Relaxed point defects in Mg5TeSe4 (I-4m2)

Each is one defect in a periodic cell, named by the atoms that it adds and removes. Nearby atoms may have rearranged, and its site needn't be the most stable one. Unless it was free, the lattice is the bulk crystal's, which may come from another functional.

One Se vacancy (Mg45Se35Te9), relaxed in r2SCAN+rVV10:
89
Lattice="12.8235 0 0 12.8235 12.8235 0 -6.4117 -6.4117 14.9888" pbc="T T T"
Mg 0 -0.008 0.023
Mg 12.823 4.283 0.023
Mg 12.823 8.549 0.006
Mg 17.113 8.549 0.008
Mg 21.358 8.549 0.008
Mg 4.303 4.301 0.057
Mg 8.52 4.301 0.057
Mg 17.127 12.797 0.057
Mg 21.344 12.797 0.057
Se 4.285 2.137 1.464
Se 8.539 2.137 1.464
Se 12.823 2.137 1.451
Se 12.823 6.423 1.463
Se 8.498 6.454 1.511
Se 17.149 6.454 1.511
Se 17.149 10.644 1.511
Se 21.322 10.644 1.511
Se 12.823 10.675 1.463
Mg 2.138 2.137 2.889
Mg 6.412 2.137 2.913
Mg 10.685 2.137 2.889
Mg 10.677 6.431 2.896
Mg 14.97 6.431 2.896
Mg 10.677 10.667 2.896
Mg 14.97 10.667 2.896
Mg 19.235 6.604 3.057
Mg 19.235 10.494 3.057
Se 2.141 -0.004 4.324
Se 6.412 -0.047 4.324
Se 10.682 -0.004 4.324
Se 6.412 4.322 4.324
Se 10.682 4.278 4.324
Se 14.965 4.278 4.324
Se 10.624 8.549 4.357
Se 15.023 8.549 4.357
Mg 17.352 8.549 5.59
Mg 21.119 8.549 5.59
Mg 0 0.001 5.769
Mg 4.279 -0.007 5.782
Mg 8.544 -0.007 5.782
Mg 8.544 4.282 5.782
Mg 12.823 4.274 5.769
Mg 17.103 4.282 5.782
Mg 12.823 8.549 5.763
Te 4.307 -2.198 7.434
Te 8.516 -2.198 7.434
Te 8.516 6.473 7.434
Te 17.131 6.473 7.434
Te 0 -2.139 7.49
Te 4.28 2.137 7.5
Te 8.543 2.137 7.5
Te 12.823 2.137 7.497
Te 12.823 6.414 7.49
Mg -2.164 -2.163 9.182
Mg 2.164 -2.163 9.182
Mg 6.412 -2.147 9.211
Mg 2.14 2.137 9.219
Mg 6.412 2.137 9.235
Mg 10.684 2.137 9.219
Mg 10.66 6.437 9.182
Mg 14.987 6.437 9.182
Mg 19.235 6.421 9.211
Se 2.149 -0.021 10.647
Se 10.674 -0.021 10.647
Se 10.674 4.296 10.647
Se 14.973 4.296 10.647
Se -2.147 -4.274 10.676
Se 2.147 -4.274 10.676
Se 6.412 -4.274 10.701
Se 6.412 -0.013 10.678
Se 6.412 4.287 10.678
Mg 0 -4.274 12.121
Mg 0 -0.013 12.087
Mg 4.268 -0.009 12.122
Mg 8.555 -0.009 12.122
Mg 8.555 4.284 12.122
Mg 12.823 4.288 12.087
Mg 17.092 4.284 12.122
Mg -4.267 -4.274 12.153
Mg 4.267 -4.274 12.153
Se 12.823 2.137 13.521
Se 0 -2.129 13.562
Se 4.254 -2.127 13.595
Se 8.569 -2.127 13.595
Se 4.265 2.137 13.558
Se 8.558 2.137 13.558
Se 8.569 6.401 13.595
Se 12.823 6.404 13.562
Se 17.078 6.401 13.595
